Relaxed structures from a DFT study of MoI adsorbed on Mo/N-terminated β-Mo2N(001)

They can include metastable forms and reference structures, such as a clean host or a free molecule. Learned potentials proposed many of the starting structures, and made any amorphous part.

A slab (IMo73N36), relaxed in rev-vdW-DF2 with the first 72 atoms held:
110
Lattice="12.0037 0 0 -3.0009 9.0027 0 0 0 25" pbc="T T F"
Mo 1.511 1.5 6
Mo 7.512 1.5 6
Mo -1.49 4.501 6
Mo 4.511 4.501 6
Mo 1.51 7.502 6
Mo 7.512 7.502 6
N 0.01 0 6.094
N 6.012 0 6.094
N 3.011 3.001 6.094
N 9.013 3.001 6.094
N 0.01 6.002 6.094
N 6.012 6.002 6.094
Mo 4.511 1.5 6.189
Mo 10.513 1.5 6.189
Mo 1.511 4.501 6.189
Mo 7.512 4.501 6.189
Mo -1.49 7.502 6.189
Mo 4.511 7.502 6.189
Mo 3.011 0 7.997
Mo 9.013 0 7.997
Mo 0.01 3.001 7.997
Mo 6.012 3.001 7.997
Mo 3.011 6.002 7.997
Mo 9.013 6.002 7.997
N 1.511 1.5 8.091
N 7.512 1.5 8.091
N -1.49 4.501 8.091
N 4.511 4.501 8.091
N 1.51 7.502 8.091
N 7.512 7.502 8.091
Mo 0.01 0 8.185
Mo 6.012 0 8.185
Mo 3.011 3.001 8.185
Mo 9.013 3.001 8.185
Mo 0.01 6.002 8.185
Mo 6.012 6.002 8.185
Mo 4.511 1.5 9.993
Mo 10.513 1.5 9.993
Mo 1.511 4.501 9.993
Mo 7.512 4.501 9.993
Mo -1.49 7.502 9.993
Mo 4.511 7.502 9.993
N 3.011 0 10.088
N 9.013 0 10.088
N 0.01 3.001 10.088
N 6.012 3.001 10.088
N 3.011 6.002 10.088
N 9.013 6.002 10.088
Mo 1.511 1.5 10.182
Mo 7.512 1.5 10.182
Mo -1.49 4.501 10.182
Mo 4.511 4.501 10.182
Mo 1.51 7.502 10.182
Mo 7.512 7.502 10.182
Mo 0.01 0 11.99
Mo 6.012 0 11.99
Mo 3.011 3.001 11.99
Mo 9.013 3.001 11.99
Mo 0.01 6.002 11.99
Mo 6.012 6.002 11.99
N 4.511 1.5 12.084
N 10.513 1.5 12.084
N 1.511 4.501 12.084
N 7.512 4.501 12.084
N -1.49 7.502 12.084
N 4.511 7.502 12.084
Mo 3.011 0 12.178
Mo 9.013 0 12.178
Mo 0.01 3.001 12.178
Mo 6.012 3.001 12.178
Mo 3.011 6.002 12.178
Mo 9.013 6.002 12.178
N 9.029 2.985 14.048
N 6.006 0.002 14.057
Mo 7.5 1.497 14.128
N 2.993 3.021 14.05
Mo 4.516 4.518 14.147
N 0.011 6 14.053
N 6.016 6 14.058
Mo 1.517 7.512 14.137
Mo 7.524 7.482 14.12
N -2.985 8.998 14.051
Mo 1.495 1.511 14.159
Mo 4.504 1.525 14.243
Mo 10.563 1.54 14.243
Mo -1.477 4.493 14.162
Mo 7.521 4.484 14.242
Mo 1.466 4.465 14.25
Mo -1.49 7.495 14.257
Mo 4.521 7.512 14.258
Mo 0.051 0.009 16.049
Mo 2.997 0 15.978
Mo -0.001 2.991 15.986
Mo 3.026 2.965 16.042
Mo 6.01 2.991 15.979
Mo 9.013 3.04 16.041
Mo -0.018 6.001 16.049
Mo 9.011 5.995 15.985
Mo 2.966 5.97 16.077
Mo 5.961 6.048 16.107
Mo 3.077 8.967 16.107
Mo 6.024 8.996 16.065
N 1.436 7.536 16.245
N 7.595 7.496 16.25
N 1.504 1.522 16.346
N 7.528 1.572 16.265
N 4.523 4.437 16.26
N -1.478 4.492 16.346
Mo 4.55 7.544 17.576
I 2.827 5.846 18.958

A slab (IMo73N36), relaxed in rev-vdW-DF2 with the first 72 atoms held:
110
Lattice="12.0037 0 0 -3.0009 9.0027 0 0 0 25" pbc="T T F"
Mo 1.511 1.5 6
Mo 7.512 1.5 6
Mo -1.49 4.501 6
Mo 4.511 4.501 6
Mo 1.51 7.502 6
Mo 7.512 7.502 6
N 0.01 0 6.094
N 6.012 0 6.094
N 3.011 3.001 6.094
N 9.013 3.001 6.094
N 0.01 6.002 6.094
N 6.012 6.002 6.094
Mo 4.511 1.5 6.188
Mo 10.513 1.5 6.188
Mo 1.511 4.501 6.188
Mo 7.512 4.501 6.188
Mo -1.49 7.502 6.188
Mo 4.511 7.502 6.188
Mo 3.011 0 7.997
Mo 9.013 0 7.997
Mo 0.01 3.001 7.997
Mo 6.012 3.001 7.997
Mo 3.011 6.002 7.997
Mo 9.013 6.002 7.997
N 1.511 1.5 8.091
N 7.512 1.5 8.091
N -1.49 4.501 8.091
N 4.511 4.501 8.091
N 1.51 7.502 8.091
N 7.512 7.502 8.091
Mo 0.01 0 8.185
Mo 6.012 0 8.185
Mo 3.011 3.001 8.185
Mo 9.013 3.001 8.185
Mo 0.01 6.002 8.185
Mo 6.012 6.002 8.185
Mo 4.511 1.5 9.993
Mo 10.513 1.5 9.993
Mo 1.511 4.501 9.993
Mo 7.512 4.501 9.993
Mo -1.49 7.502 9.993
Mo 4.511 7.502 9.993
N 3.011 0 10.088
N 9.013 0 10.088
N 0.01 3.001 10.088
N 6.012 3.001 10.088
N 3.011 6.002 10.088
N 9.013 6.002 10.088
Mo 1.511 1.5 10.182
Mo 7.512 1.5 10.182
Mo -1.49 4.501 10.182
Mo 4.511 4.501 10.182
Mo 1.51 7.502 10.182
Mo 7.512 7.502 10.182
Mo 0.01 0 11.99
Mo 6.012 0 11.99
Mo 3.011 3.001 11.99
Mo 9.013 3.001 11.99
Mo 0.01 6.002 11.99
Mo 6.012 6.002 11.99
N 4.511 1.5 12.084
N 10.513 1.5 12.084
N 1.511 4.501 12.084
N 7.512 4.501 12.084
N -1.49 7.502 12.084
N 4.511 7.502 12.084
Mo 3.011 0 12.178
Mo 9.013 0 12.178
Mo 0.01 3.001 12.178
Mo 6.012 3.001 12.178
Mo 3.011 6.002 12.178
Mo 9.013 6.002 12.178
N 3.011 3.009 14.033
N 6.022 6.002 14.044
N 6.013 -0.001 14.061
Mo 1.526 1.496 14.15
Mo 7.502 1.516 14.131
N 9.01 2.99 14.07
Mo 4.432 4.57 14.054
N 0.002 5.995 14.064
N -2.976 8.994 14.062
Mo 4.469 1.453 14.246
Mo 7.574 4.54 14.237
Mo 10.493 4.495 14.173
Mo 1.489 7.521 14.157
Mo 7.561 7.455 14.157
Mo 10.531 1.504 14.258
Mo 1.526 4.509 14.269
Mo -1.486 7.492 14.273
Mo 4.492 7.489 14.258
Mo 3.06 0.052 16.033
Mo -0.013 2.998 15.982
Mo 5.945 3.082 16.017
Mo 3.028 6.04 15.992
Mo 6.02 6.021 16.038
Mo 9.045 5.968 16.001
Mo 6.113 8.928 15.957
Mo 3.012 2.947 16.077
Mo 9.051 3.003 16.096
Mo 0.031 5.967 16.055
Mo 2.975 8.981 16.099
Mo 8.976 8.984 16.055
N 4.457 4.559 16.24
N 7.726 1.315 16.274
N 1.45 1.493 16.265
N 1.493 7.487 16.338
N -1.462 4.502 16.388
N 7.58 7.409 16.364
Mo 6.582 1.954 17.817
I 3.839 1.571 18.572

A slab (IMo73N36), relaxed in rev-vdW-DF2 with the first 72 atoms held:
110
Lattice="12.0037 0 0 -3.0009 9.0027 0 0 0 25" pbc="T T F"
Mo 1.511 1.5 6
Mo 7.512 1.5 6
Mo -1.49 4.501 6
Mo 4.511 4.501 6
Mo 1.51 7.502 6
Mo 7.512 7.502 6
N 0.01 0 6.094
N 6.012 0 6.094
N 3.011 3.001 6.094
N 9.013 3.001 6.094
N 0.01 6.002 6.094
N 6.012 6.002 6.094
Mo 4.511 1.5 6.189
Mo 10.513 1.5 6.189
Mo 1.511 4.501 6.189
Mo 7.512 4.501 6.189
Mo -1.49 7.502 6.189
Mo 4.511 7.502 6.189
Mo 3.011 0 7.997
Mo 9.013 0 7.997
Mo 0.01 3.001 7.997
Mo 6.012 3.001 7.997
Mo 3.011 6.002 7.997
Mo 9.013 6.002 7.997
N 1.511 1.5 8.091
N 7.512 1.5 8.091
N -1.49 4.501 8.091
N 4.511 4.501 8.091
N 1.51 7.502 8.091
N 7.512 7.502 8.091
Mo 0.01 0 8.185
Mo 6.012 0 8.185
Mo 3.011 3.001 8.185
Mo 9.013 3.001 8.185
Mo 0.01 6.002 8.185
Mo 6.012 6.002 8.185
Mo 4.511 1.5 9.993
Mo 10.513 1.5 9.993
Mo 1.511 4.501 9.993
Mo 7.512 4.501 9.993
Mo -1.49 7.502 9.993
Mo 4.511 7.502 9.993
N 3.011 0 10.088
N 9.013 0 10.088
N 0.01 3.001 10.088
N 6.012 3.001 10.088
N 3.011 6.002 10.088
N 9.013 6.002 10.088
Mo 1.511 1.5 10.182
Mo 7.512 1.5 10.182
Mo -1.49 4.501 10.182
Mo 4.511 4.501 10.182
Mo 1.51 7.502 10.182
Mo 7.512 7.502 10.182
Mo 0.01 0 11.99
Mo 6.012 0 11.99
Mo 3.011 3.001 11.99
Mo 9.013 3.001 11.99
Mo 0.01 6.002 11.99
Mo 6.012 6.002 11.99
N 4.511 1.5 12.084
N 10.513 1.5 12.084
N 1.511 4.501 12.084
N 7.512 4.501 12.084
N -1.49 7.502 12.084
N 4.511 7.502 12.084
Mo 3.011 0 12.178
Mo 9.013 0 12.178
Mo 0.01 3.001 12.178
Mo 6.012 3.001 12.178
Mo 3.011 6.002 12.178
Mo 9.013 6.002 12.178
N 9.013 2.999 14.038
N 0.005 0.006 14.055
N 6.013 0.005 14.058
Mo 1.511 1.479 14.133
Mo 7.53 1.517 14.127
N 3.012 2.999 14.056
Mo 10.5 4.476 14.129
N 0.025 5.982 14.051
N 5.995 6.02 14.052
Mo 7.531 7.514 14.141
Mo 1.55 4.534 14.246
Mo 4.497 4.508 14.169
Mo 7.486 4.536 14.235
Mo -1.477 7.468 14.237
Mo 1.531 7.487 14.167
Mo 4.468 7.472 14.247
Mo 4.519 1.511 14.258
Mo 10.511 1.506 14.297
Mo 5.987 2.998 15.975
Mo 3.011 5.998 15.99
Mo 5.997 5.989 16.043
Mo 9.017 6.011 15.978
Mo 0.007 6.056 16.045
Mo 0.028 9.001 15.979
Mo 9.032 0.01 16.087
Mo 0.018 2.978 16.086
Mo 3.028 3.009 16.052
Mo 8.972 3.042 16.114
Mo -2.982 8.983 16.095
Mo 2.968 8.992 16.054
N 7.422 1.495 16.23
N -1.465 4.579 16.236
N 1.588 1.476 16.259
N 7.507 7.435 16.282
N 4.5 4.513 16.352
N 1.521 7.489 16.355
Mo 10.474 1.55 17.489
I 8.803 3.209 18.989

A slab (IMo73N36), relaxed in rev-vdW-DF2 with the first 72 atoms held:
110
Lattice="12.0037 0 0 -3.0009 9.0027 0 0 0 25" pbc="T T F"
Mo 1.511 1.5 6
Mo 7.512 1.5 6
Mo -1.49 4.501 6
Mo 4.511 4.501 6
Mo 1.51 7.502 6
Mo 7.512 7.502 6
N 0.01 0 6.094
N 6.012 0 6.094
N 3.011 3.001 6.094
N 9.013 3.001 6.094
N 0.01 6.002 6.094
N 6.012 6.002 6.094
Mo 4.511 1.5 6.189
Mo 10.513 1.5 6.189
Mo 1.511 4.501 6.189
Mo 7.512 4.501 6.189
Mo -1.49 7.502 6.189
Mo 4.511 7.502 6.189
Mo 3.011 0 7.997
Mo 9.013 0 7.997
Mo 0.01 3.001 7.997
Mo 6.012 3.001 7.997
Mo 3.011 6.002 7.997
Mo 9.013 6.002 7.997
N 1.511 1.5 8.091
N 7.512 1.5 8.091
N -1.49 4.501 8.091
N 4.511 4.501 8.091
N 1.51 7.502 8.091
N 7.512 7.502 8.091
Mo 0.01 0 8.185
Mo 6.012 0 8.185
Mo 3.011 3.001 8.185
Mo 9.013 3.001 8.185
Mo 0.01 6.002 8.185
Mo 6.012 6.002 8.185
Mo 4.511 1.5 9.993
Mo 10.513 1.5 9.993
Mo 1.511 4.501 9.993
Mo 7.512 4.501 9.993
Mo -1.49 7.502 9.993
Mo 4.511 7.502 9.993
N 3.011 0 10.088
N 9.013 0 10.088
N 0.01 3.001 10.088
N 6.012 3.001 10.088
N 3.011 6.002 10.088
N 9.013 6.002 10.088
Mo 1.511 1.5 10.182
Mo 7.512 1.5 10.182
Mo -1.49 4.501 10.182
Mo 4.511 4.501 10.182
Mo 1.51 7.502 10.182
Mo 7.512 7.502 10.182
Mo 0.01 0 11.99
Mo 6.012 0 11.99
Mo 3.011 3.001 11.99
Mo 9.013 3.001 11.99
Mo 0.01 6.002 11.99
Mo 6.012 6.002 11.99
N 4.511 1.5 12.084
N 10.513 1.5 12.084
N 1.511 4.501 12.084
N 7.512 4.501 12.084
N -1.49 7.502 12.084
N 4.511 7.502 12.084
Mo 3.011 0 12.178
Mo 9.013 0 12.178
Mo 0.01 3.001 12.178
Mo 6.012 3.001 12.178
Mo 3.011 6.002 12.178
Mo 9.013 6.002 12.178
N 3.027 2.985 14.048
N 0.004 0.003 14.057
Mo 1.497 1.498 14.129
N 8.994 3.021 14.05
Mo -1.488 4.519 14.148
N 0.012 5.999 14.058
N 6.012 6 14.053
Mo 1.521 7.481 14.121
Mo 7.518 7.513 14.136
N 3.016 8.998 14.051
Mo 4.56 1.539 14.244
Mo 7.496 1.51 14.159
Mo 10.505 1.525 14.243
Mo 1.52 4.484 14.242
Mo 4.525 4.493 14.161
Mo 7.467 4.465 14.25
Mo -1.48 7.513 14.258
Mo 4.512 7.495 14.257
Mo 6.052 0.008 16.049
Mo 8.999 0 15.978
Mo 0.008 2.99 15.979
Mo 3.011 3.041 16.041
Mo 6.001 2.991 15.986
Mo 9.026 2.964 16.042
Mo 3.009 5.995 15.985
Mo 5.984 6 16.049
Mo -0.042 6.046 16.107
Mo 8.966 5.973 16.078
Mo -2.924 8.968 16.107
Mo 0.022 8.996 16.064
N 1.592 7.494 16.25
N 7.439 7.536 16.244
N 7.505 1.521 16.345
N 1.529 1.571 16.266
N 10.524 4.434 16.261
N 4.525 4.492 16.346
Mo -1.45 7.543 17.577
I 8.829 5.85 18.959

A slab (IMo73N36), relaxed in rev-vdW-DF2 with the first 72 atoms held:
110
Lattice="12.0037 0 0 -3.0009 9.0027 0 0 0 25" pbc="T T F"
Mo 1.511 1.5 6
Mo 7.512 1.5 6
Mo -1.49 4.501 6
Mo 4.511 4.501 6
Mo 1.51 7.502 6
Mo 7.512 7.502 6
N 0.01 0 6.094
N 6.012 0 6.094
N 3.011 3.001 6.094
N 9.013 3.001 6.094
N 0.01 6.002 6.094
N 6.012 6.002 6.094
Mo 4.511 1.5 6.189
Mo 10.513 1.5 6.189
Mo 1.511 4.501 6.189
Mo 7.512 4.501 6.189
Mo -1.49 7.502 6.189
Mo 4.511 7.502 6.189
Mo 3.011 0 7.997
Mo 9.013 0 7.997
Mo 0.01 3.001 7.997
Mo 6.012 3.001 7.997
Mo 3.011 6.002 7.997
Mo 9.013 6.002 7.997
N 1.511 1.5 8.091
N 7.512 1.5 8.091
N -1.49 4.501 8.091
N 4.511 4.501 8.091
N 1.51 7.502 8.091
N 7.512 7.502 8.091
Mo 0.01 0 8.185
Mo 6.012 0 8.185
Mo 3.011 3.001 8.185
Mo 9.013 3.001 8.185
Mo 0.01 6.002 8.185
Mo 6.012 6.002 8.185
Mo 4.511 1.5 9.993
Mo 10.513 1.5 9.993
Mo 1.511 4.501 9.993
Mo 7.512 4.501 9.993
Mo -1.49 7.502 9.993
Mo 4.511 7.502 9.993
N 3.011 0 10.088
N 9.013 0 10.088
N 0.01 3.001 10.088
N 6.012 3.001 10.088
N 3.011 6.002 10.088
N 9.013 6.002 10.088
Mo 1.511 1.5 10.182
Mo 7.512 1.5 10.182
Mo -1.49 4.501 10.182
Mo 4.511 4.501 10.182
Mo 1.51 7.502 10.182
Mo 7.512 7.502 10.182
Mo 0.01 0 11.99
Mo 6.012 0 11.99
Mo 3.011 3.001 11.99
Mo 9.013 3.001 11.99
Mo 0.01 6.002 11.99
Mo 6.012 6.002 11.99
N 4.511 1.5 12.084
N 10.513 1.5 12.084
N 1.511 4.501 12.084
N 7.512 4.501 12.084
N -1.49 7.502 12.084
N 4.511 7.502 12.084
Mo 3.011 0 12.178
Mo 9.013 0 12.178
Mo 0.01 3.001 12.178
Mo 6.012 3.001 12.178
Mo 3.011 6.002 12.178
Mo 9.013 6.002 12.178
N 6.02 5.996 14.046
N 11.984 0.036 14.055
N 3.014 2.995 14.064
N 9.013 3.006 14.059
Mo 4.571 4.423 14.107
N 0.005 5.997 14.056
N 3.024 8.991 14.055
Mo 1.522 1.513 14.159
Mo 7.524 1.476 14.158
Mo -1.453 4.458 14.17
Mo 7.477 4.467 14.244
Mo 1.509 7.464 14.175
Mo 7.509 7.517 14.15
Mo -1.503 7.589 14.215
Mo 4.594 7.579 14.217
Mo 4.523 1.49 14.251
Mo 10.482 1.495 14.271
Mo 1.485 4.508 14.292
Mo 6.02 2.971 15.993
Mo 3.191 6.029 15.989
Mo 6.04 6.006 16.04
Mo 8.953 5.999 15.976
Mo 0.037 8.976 16.003
Mo 6.018 8.999 15.993
Mo 0.026 3.01 16.119
Mo 8.94 2.984 16.053
Mo 2.927 3.095 16.07
Mo -0.303 6.052 16.084
Mo -2.993 8.987 16.051
Mo 2.958 8.984 16.05
N 7.489 1.432 16.339
N 1.548 1.459 16.275
N 10.365 4.445 16.323
N 4.602 4.454 16.273
N 1.499 7.402 16.315
N 7.511 7.517 16.338
Mo 1.471 5.157 17.436
I 0.468 3.145 18.986
